Relaxed structures from a DFT study of a single Ru adatom on Ru(0001) with a quarter monolayer of S

They can include metastable forms and reference structures, such as a clean host or a free molecule. Learned potentials proposed many of the starting structures, and made any amorphous part.

A clean slab (Ru64S4), relaxed in r2SCAN+rVV10 with the first 32 atoms held:
68
Lattice="10.7864 0 0 5.3932 9.3413 0 0 0 23.5" pbc="T T F"
Ru 0 0 2
Ru 2.697 0 2
Ru 5.393 0 2
Ru 8.09 0 2
Ru 1.348 2.335 2
Ru 4.045 2.335 2
Ru 6.742 2.335 2
Ru 9.438 2.335 2
Ru 2.697 4.671 2
Ru 5.393 4.671 2
Ru 8.09 4.671 2
Ru 10.786 4.671 2
Ru 4.045 7.006 2
Ru 6.742 7.006 2
Ru 9.438 7.006 2
Ru 12.135 7.006 2
Ru 2.697 1.557 4.127
Ru 5.393 1.557 4.127
Ru 8.09 1.557 4.127
Ru 10.786 1.557 4.127
Ru 4.045 3.892 4.127
Ru 6.742 3.892 4.127
Ru 9.438 3.892 4.127
Ru 12.135 3.892 4.127
Ru 5.393 6.228 4.127
Ru 8.09 6.228 4.127
Ru 10.786 6.228 4.127
Ru 13.483 6.228 4.127
Ru 6.742 8.563 4.127
Ru 9.438 8.563 4.127
Ru 12.135 8.563 4.127
Ru 14.831 8.563 4.127
Ru 0 0 6.244
Ru 5.393 0 6.244
Ru 2.697 4.671 6.244
Ru 8.09 4.671 6.244
Ru 4.06 2.344 6.252
Ru 6.727 2.344 6.252
Ru 9.453 2.344 6.252
Ru 12.12 2.344 6.252
Ru 5.393 4.654 6.252
Ru 10.786 4.654 6.252
Ru 6.756 7.014 6.252
Ru 9.423 7.014 6.252
Ru 12.149 7.014 6.252
Ru 14.817 7.014 6.252
Ru 8.09 9.324 6.252
Ru 13.483 9.324 6.252
Ru 2.697 1.557 8.272
Ru 8.09 1.557 8.272
Ru 5.393 6.228 8.272
Ru 10.786 6.228 8.272
Ru 5.393 1.635 8.367
Ru 10.786 1.635 8.367
Ru 4.112 3.853 8.367
Ru 6.674 3.853 8.367
Ru 9.505 3.853 8.367
Ru 12.067 3.853 8.367
Ru 8.09 6.305 8.367
Ru 13.483 6.305 8.367
Ru 6.809 8.524 8.367
Ru 9.371 8.524 8.367
Ru 12.202 8.524 8.367
Ru 14.764 8.524 8.367
S 0 0 10.006
S 5.393 0 10.006
S 2.697 4.671 10.006
S 8.09 4.671 10.006

A clean slab (Ru64S4), relaxed in PBEsol with the first 32 atoms held:
68
Lattice="10.7644 0 0 5.3822 9.3222 0 0 0 23.4521" pbc="T T F"
Ru 0 0 1.996
Ru 2.691 0 1.996
Ru 5.382 0 1.996
Ru 8.073 0 1.996
Ru 1.346 2.33 1.996
Ru 4.037 2.33 1.996
Ru 6.728 2.33 1.996
Ru 9.419 2.33 1.996
Ru 2.691 4.661 1.996
Ru 5.382 4.661 1.996
Ru 8.073 4.661 1.996
Ru 10.764 4.661 1.996
Ru 4.037 6.992 1.996
Ru 6.728 6.992 1.996
Ru 9.419 6.992 1.996
Ru 12.11 6.992 1.996
Ru 2.691 1.554 4.118
Ru 5.382 1.554 4.118
Ru 8.073 1.554 4.118
Ru 10.764 1.554 4.118
Ru 4.037 3.884 4.118
Ru 6.728 3.884 4.118
Ru 9.419 3.884 4.118
Ru 12.11 3.884 4.118
Ru 5.382 6.215 4.118
Ru 8.073 6.215 4.118
Ru 10.764 6.215 4.118
Ru 13.456 6.215 4.118
Ru 6.728 8.545 4.118
Ru 9.419 8.545 4.118
Ru 12.11 8.545 4.118
Ru 14.801 8.545 4.118
Ru 0 0 6.231
Ru 5.382 0 6.231
Ru 4.048 2.337 6.24
Ru 6.717 2.337 6.24
Ru 9.43 2.337 6.24
Ru 12.099 2.337 6.24
Ru 5.382 4.648 6.24
Ru 10.764 4.648 6.24
Ru 2.691 4.661 6.231
Ru 8.073 4.661 6.231
Ru 6.739 6.998 6.24
Ru 9.408 6.998 6.24
Ru 12.121 6.998 6.24
Ru 14.79 6.998 6.24
Ru 8.073 9.309 6.24
Ru 13.456 9.309 6.24
Ru 2.691 1.554 8.264
Ru 5.382 1.623 8.349
Ru 8.073 1.554 8.264
Ru 10.764 1.623 8.349
Ru 4.096 3.85 8.349
Ru 6.668 3.85 8.349
Ru 9.479 3.85 8.349
Ru 12.05 3.85 8.349
Ru 5.382 6.215 8.264
Ru 10.764 6.215 8.264
Ru 8.073 6.284 8.349
Ru 13.455 6.284 8.349
Ru 6.788 8.511 8.349
Ru 9.359 8.511 8.349
Ru 12.17 8.511 8.349
Ru 14.741 8.511 8.349
S 0 0 9.981
S 5.382 0 9.981
S 2.691 4.661 9.981
S 8.073 4.661 9.981

A clean slab (Ru64S4), relaxed in RPBE with the first 32 atoms held:
68
Lattice="10.9376 0 0 5.4688 9.4723 0 0 0 23.8295" pbc="T T F"
Ru 0 0 2.028
Ru 2.734 0 2.028
Ru 5.469 0 2.028
Ru 8.203 0 2.028
Ru 1.367 2.368 2.028
Ru 4.102 2.368 2.028
Ru 6.836 2.368 2.028
Ru 9.57 2.368 2.028
Ru 2.734 4.736 2.028
Ru 5.469 4.736 2.028
Ru 8.203 4.736 2.028
Ru 10.938 4.736 2.028
Ru 4.102 7.104 2.028
Ru 6.836 7.104 2.028
Ru 9.57 7.104 2.028
Ru 12.305 7.104 2.028
Ru 2.734 1.579 4.184
Ru 5.469 1.579 4.184
Ru 8.203 1.579 4.184
Ru 10.938 1.579 4.184
Ru 4.102 3.947 4.184
Ru 6.836 3.947 4.184
Ru 9.57 3.947 4.184
Ru 12.305 3.947 4.184
Ru 5.469 6.315 4.184
Ru 8.203 6.315 4.184
Ru 10.938 6.315 4.184
Ru 13.672 6.315 4.184
Ru 6.836 8.683 4.184
Ru 9.57 8.683 4.184
Ru 12.305 8.683 4.184
Ru 15.039 8.683 4.184
Ru 0 0 6.328
Ru 5.469 0 6.328
Ru 4.117 2.377 6.339
Ru 6.821 2.377 6.339
Ru 9.586 2.377 6.339
Ru 12.29 2.377 6.339
Ru 2.734 4.736 6.328
Ru 5.469 4.718 6.339
Ru 8.203 4.736 6.328
Ru 10.938 4.718 6.339
Ru 6.851 7.113 6.339
Ru 9.555 7.113 6.339
Ru 12.32 7.113 6.339
Ru 15.024 7.113 6.339
Ru 8.203 9.455 6.339
Ru 13.672 9.455 6.339
Ru 2.734 1.579 8.384
Ru 8.203 1.579 8.384
Ru 5.469 6.315 8.384
Ru 10.938 6.315 8.384
Ru 5.469 1.655 8.48
Ru 10.938 1.655 8.48
Ru 4.168 3.908 8.48
Ru 6.77 3.908 8.48
Ru 9.637 3.908 8.48
Ru 12.238 3.908 8.48
Ru 8.203 6.391 8.48
Ru 13.672 6.391 8.48
Ru 6.902 8.645 8.48
Ru 9.504 8.645 8.48
Ru 12.371 8.645 8.48
Ru 14.973 8.645 8.48
S 0 0 10.131
S 5.469 0 10.131
S 2.734 4.736 10.131
S 8.203 4.736 10.131
